Relaxed surfaces of Zr3Fe4Si4 (Immm)

Miller indices refer to the conventional cell with roughly a = 3.9 Å, b = 6.5 Å, c = 12.8 Å. A slab's termination, or an adsorbate's site, needn't be the most stable one. Unless it was free, the lattice is the bulk crystal's, which may come from another functional.

A (100) slab with H added as an adsorbate (40 Fe, 1 H, 40 Si and 30 Zr atoms, net moment 3.1 μB), relaxed in RPBE with the first 66 atoms held:
111
Lattice="12.832 0 0 0 13.1045 0 0 0 22.8224" pbc="T T F"
Si 12.827 2.015 6.219
Si 3.673 3.518 6.185
Si 9.161 3.537 6.188
Si 0.006 4.49 6.243
Si 0.006 8.567 6.219
Si 3.671 10.089 6.188
Si 9.159 10.071 6.185
Si 12.826 11.043 6.243
Fe 2.341 1.364 6.319
Fe 10.477 1.372 6.321
Fe 2.355 7.924 6.321
Fe 10.491 7.917 6.319
Fe 2.169 5.388 6.38
Fe 10.674 5.399 6.385
Zr 4.782 6.296 6.374
Zr 8.061 6.301 6.368
Fe 10.663 11.94 6.38
Fe 2.158 11.952 6.385
Zr 8.051 12.848 6.374
Zr 4.771 12.853 6.368
Zr 6.422 3.237 6.533
Zr 6.411 9.789 6.533
Fe 4.177 2.025 8.072
Fe 8.662 2.019 8.055
Fe 4.17 8.571 8.055
Fe 8.655 8.577 8.072
Zr 0 0.017 8.182
Si 6.417 1.186 8.189
Zr 1.634 3.294 8.221
Zr 11.2 3.298 8.218
Zr 0 6.57 8.182
Si 6.415 7.738 8.189
Zr 11.198 9.846 8.221
Zr 1.632 9.85 8.218
Si 2.816 0.015 8.282
Si 10.014 0.004 8.274
Fe 4.175 4.541 8.272
Fe 8.662 4.545 8.277
Si 6.418 5.254 8.28
Si 2.818 6.556 8.274
Si 10.016 6.567 8.282
Fe 4.17 11.097 8.277
Fe 8.657 11.093 8.272
Si 6.414 11.806 8.28
Fe 10.588 1.26 10.149
Fe 2.244 7.812 10.149
Fe 2.248 1.27 10.158
Si 0.001 2.01 10.162
Si 3.619 3.279 10.165
Zr 6.416 3.269 10.161
Si 9.213 3.259 10.158
Si -0.001 4.527 10.16
Fe 2.244 5.277 10.173
Fe 10.584 5.268 10.165
Zr 4.816 6.545 10.161
Zr 8.015 6.545 10.161
Fe 10.584 7.822 10.158
Si -0.001 8.563 10.162
Si 3.619 9.811 10.158
Zr 6.416 9.821 10.161
Si 9.213 9.831 10.165
Si 0.001 11.079 10.16
Fe 2.248 11.82 10.165
Fe 10.588 11.83 10.173
Zr 4.817 13.097 10.161
Zr 8.016 13.097 10.161
Si 6.415 1.272 12.035
Fe 4.172 1.995 12.047
Si 2.818 6.532 12.049
Si 10.017 6.524 12.043
Si 6.417 7.83 11.997
Si 2.82 13.074 12.04
Si 10.012 13.085 12.046
Fe 8.656 1.998 12.051
Zr 1.633 3.246 12.105
Zr 11.197 3.246 12.103
Si 6.414 5.352 12.146
Zr 0.001 6.524 12.138
Fe 4.178 8.555 12.057
Fe 8.658 8.551 12.053
Zr 1.632 9.802 12.098
Zr 11.204 9.798 12.099
Si 6.418 11.893 12.15
Zr 0.001 13.076 12.146
Fe 4.171 4.522 12.278
Fe 8.657 4.52 12.265
Fe 4.179 11.067 12.259
Fe 8.66 11.073 12.267
Zr 6.414 3.283 13.777
Zr 6.42 9.781 13.811
Fe 2.159 1.147 13.929
Fe 10.665 1.155 13.934
Fe 2.169 7.705 13.938
Fe 10.671 7.695 13.936
Zr 4.77 0.241 13.956
Zr 8.055 0.247 13.952
Fe 2.36 5.168 14.006
Fe 10.478 5.168 14.006
Zr 4.788 6.831 13.956
Zr 8.049 6.829 13.953
Fe 2.333 11.737 14
Fe 10.492 11.734 13.997
Si 12.828 2.054 14.081
Si 3.675 3.003 14.136
Si 9.157 3.015 14.135
Si 0.002 4.526 14.102
Si 0.003 8.601 14.071
Si 3.652 9.591 14.129
Si 9.186 9.582 14.124
Si 12.828 11.072 14.105
H 6.42 7.862 14.914

A (100) slab with H added as an adsorbate (40 Fe, 1 H, 40 Si and 30 Zr atoms, net moment 4.7 μB), relaxed in RPBE with the first 66 atoms held:
111
Lattice="12.832 0 0 0 13.1045 0 0 0 22.8224" pbc="T T F"
Si 12.827 2.015 6.219
Si 3.673 3.518 6.185
Si 9.161 3.537 6.188
Si 0.006 4.49 6.243
Si 0.006 8.567 6.219
Si 3.671 10.089 6.188
Si 9.159 10.071 6.185
Si 12.826 11.043 6.243
Fe 2.341 1.364 6.319
Fe 10.477 1.372 6.321
Fe 2.355 7.924 6.321
Fe 10.491 7.917 6.319
Fe 2.169 5.388 6.38
Fe 10.674 5.399 6.385
Zr 4.782 6.296 6.374
Zr 8.061 6.301 6.368
Fe 10.663 11.94 6.38
Fe 2.158 11.952 6.385
Zr 8.051 12.848 6.374
Zr 4.771 12.853 6.368
Zr 6.422 3.237 6.533
Zr 6.411 9.789 6.533
Fe 4.177 2.025 8.072
Fe 8.662 2.019 8.055
Fe 4.17 8.571 8.055
Fe 8.655 8.577 8.072
Zr 0 0.017 8.182
Si 6.417 1.186 8.189
Zr 1.634 3.294 8.221
Zr 11.2 3.298 8.218
Zr 0 6.57 8.182
Si 6.415 7.738 8.189
Zr 11.198 9.846 8.221
Zr 1.632 9.85 8.218
Si 2.816 0.015 8.282
Si 10.014 0.004 8.274
Fe 4.175 4.541 8.272
Fe 8.662 4.545 8.277
Si 6.418 5.254 8.28
Si 2.818 6.556 8.274
Si 10.016 6.567 8.282
Fe 4.17 11.097 8.277
Fe 8.657 11.093 8.272
Si 6.414 11.806 8.28
Fe 10.588 1.26 10.149
Fe 2.244 7.812 10.149
Fe 2.248 1.27 10.158
Si 0.001 2.01 10.162
Si 3.619 3.279 10.165
Zr 6.416 3.269 10.161
Si 9.213 3.259 10.158
Si -0.001 4.527 10.16
Fe 2.244 5.277 10.173
Fe 10.584 5.268 10.165
Zr 4.816 6.545 10.161
Zr 8.015 6.545 10.161
Fe 10.584 7.822 10.158
Si -0.001 8.563 10.162
Si 3.619 9.811 10.158
Zr 6.416 9.821 10.161
Si 9.213 9.831 10.165
Si 0.001 11.079 10.16
Fe 2.248 11.82 10.165
Fe 10.588 11.83 10.173
Zr 4.817 13.097 10.161
Zr 8.016 13.097 10.161
Si 6.413 1.284 12.042
Fe 4.168 1.99 12.045
Si 2.818 6.521 12.049
Si 10.024 6.537 12.048
Si 6.414 7.837 12.042
Fe 8.663 8.545 12.05
Si 2.819 13.066 12.04
Si 10.01 13.085 12.048
Fe 8.657 1.997 12.053
Zr 1.633 3.244 12.103
Zr 11.2 3.251 12.11
Si 6.419 5.354 12.139
Zr 0.003 6.521 12.134
Fe 4.167 8.547 12.051
Zr 1.632 9.802 12.102
Zr 11.196 9.773 12.11
Si 6.418 11.906 12.133
Zr -0.001 13.073 12.143
Fe 8.665 4.518 12.243
Fe 4.174 4.514 12.271
Fe 4.18 11.061 12.253
Fe 8.661 11.076 12.266
Zr 6.416 3.298 13.789
Zr 6.418 9.855 13.788
Fe 2.163 1.14 13.927
Fe 10.664 1.145 13.937
Zr 4.772 6.801 13.95
Fe 2.162 7.7 13.932
Zr 4.772 0.238 13.958
Zr 8.051 0.245 13.95
Fe 2.342 5.157 14
Zr 8.059 6.795 13.96
Fe 10.669 7.673 14.02
Fe 2.344 11.725 14.005
Fe 10.483 11.722 13.993
Si 12.83 2.044 14.08
Si 3.675 2.999 14.134
Si 9.171 3.025 14.129
Si 12.819 4.514 14.085
Fe 10.485 5.216 14.063
Si 12.826 8.601 14.07
Si 3.667 9.571 14.139
Si 9.158 9.564 14.124
Si 12.828 11.068 14.1
H 9.911 6.531 15.132

A (100) slab (40 Fe, 40 Si and 30 Zr atoms, net moment 4.1 μB), relaxed in RPBE with the first 66 atoms held:
110
Lattice="12.832 0 0 0 13.1045 0 0 0 22.8224" pbc="T T F"
Si 12.827 2.015 6.219
Si 3.673 3.518 6.185
Si 9.161 3.537 6.188
Si 0.006 4.49 6.243
Si 0.006 8.567 6.219
Si 3.671 10.089 6.188
Si 9.159 10.071 6.185
Si 12.826 11.043 6.243
Fe 2.341 1.364 6.319
Fe 10.477 1.372 6.321
Fe 2.355 7.924 6.321
Fe 10.491 7.917 6.319
Fe 2.169 5.388 6.38
Fe 10.674 5.399 6.385
Zr 4.782 6.296 6.374
Zr 8.061 6.301 6.368
Fe 10.663 11.94 6.38
Fe 2.158 11.952 6.385
Zr 8.051 12.848 6.374
Zr 4.771 12.853 6.368
Zr 6.422 3.237 6.533
Zr 6.411 9.789 6.533
Fe 4.177 2.025 8.072
Fe 8.662 2.019 8.055
Fe 4.17 8.571 8.055
Fe 8.655 8.577 8.072
Zr 0 0.017 8.182
Si 6.417 1.186 8.189
Zr 1.634 3.294 8.221
Zr 11.2 3.298 8.218
Zr 0 6.57 8.182
Si 6.415 7.738 8.189
Zr 11.198 9.846 8.221
Zr 1.632 9.85 8.218
Si 2.816 0.015 8.282
Si 10.014 0.004 8.274
Fe 4.175 4.541 8.272
Fe 8.662 4.545 8.277
Si 6.418 5.254 8.28
Si 2.818 6.556 8.274
Si 10.016 6.567 8.282
Fe 4.17 11.097 8.277
Fe 8.657 11.093 8.272
Si 6.414 11.806 8.28
Fe 10.588 1.26 10.149
Fe 2.244 7.812 10.149
Fe 2.248 1.27 10.158
Si 0.001 2.01 10.162
Si 3.619 3.279 10.165
Zr 6.416 3.269 10.161
Si 9.213 3.259 10.158
Si -0.001 4.527 10.16
Fe 2.244 5.277 10.173
Fe 10.584 5.268 10.165
Zr 4.816 6.545 10.161
Zr 8.015 6.545 10.161
Fe 10.584 7.822 10.158
Si -0.001 8.563 10.162
Si 3.619 9.811 10.158
Zr 6.416 9.821 10.161
Si 9.213 9.831 10.165
Si 0.001 11.079 10.16
Fe 2.248 11.82 10.165
Fe 10.588 11.83 10.173
Zr 4.817 13.097 10.161
Zr 8.016 13.097 10.161
Si 6.414 1.287 12.044
Fe 4.17 1.995 12.048
Si 2.82 6.532 12.047
Si 10.014 6.52 12.04
Si 6.418 7.839 12.045
Fe 8.663 8.546 12.047
Si 2.818 13.072 12.04
Si 10.012 13.084 12.047
Fe 8.658 1.999 12.053
Zr 1.632 3.24 12.105
Zr 11.198 3.244 12.103
Si 6.414 5.355 12.133
Zr 0 6.521 12.145
Fe 4.174 8.55 12.053
Zr 1.634 9.796 12.103
Zr 11.2 9.792 12.105
Si 6.418 11.908 12.132
Zr 0 13.073 12.144
Fe 4.171 4.516 12.266
Fe 8.654 4.51 12.251
Fe 4.178 11.064 12.251
Fe 8.662 11.07 12.267
Zr 6.412 3.309 13.791
Zr 6.42 9.862 13.79
Zr 8.052 0.246 13.95
Fe 2.161 1.14 13.935
Fe 10.661 1.151 13.939
Fe 2.17 7.703 13.937
Fe 10.672 7.692 13.933
Zr 4.771 0.236 13.955
Fe 2.352 5.169 14
Fe 10.495 5.173 14.003
Zr 4.779 6.799 13.951
Zr 8.062 6.79 13.956
Fe 2.339 11.726 14.002
Fe 10.479 11.722 13.999
Si 12.827 2.046 14.083
Si 3.673 3.001 14.136
Si 9.158 3.019 14.139
Si 0.007 4.518 14.106
Si 0.005 8.599 14.083
Si 3.674 9.57 14.138
Si 9.159 9.553 14.136
Si 12.825 11.072 14.106
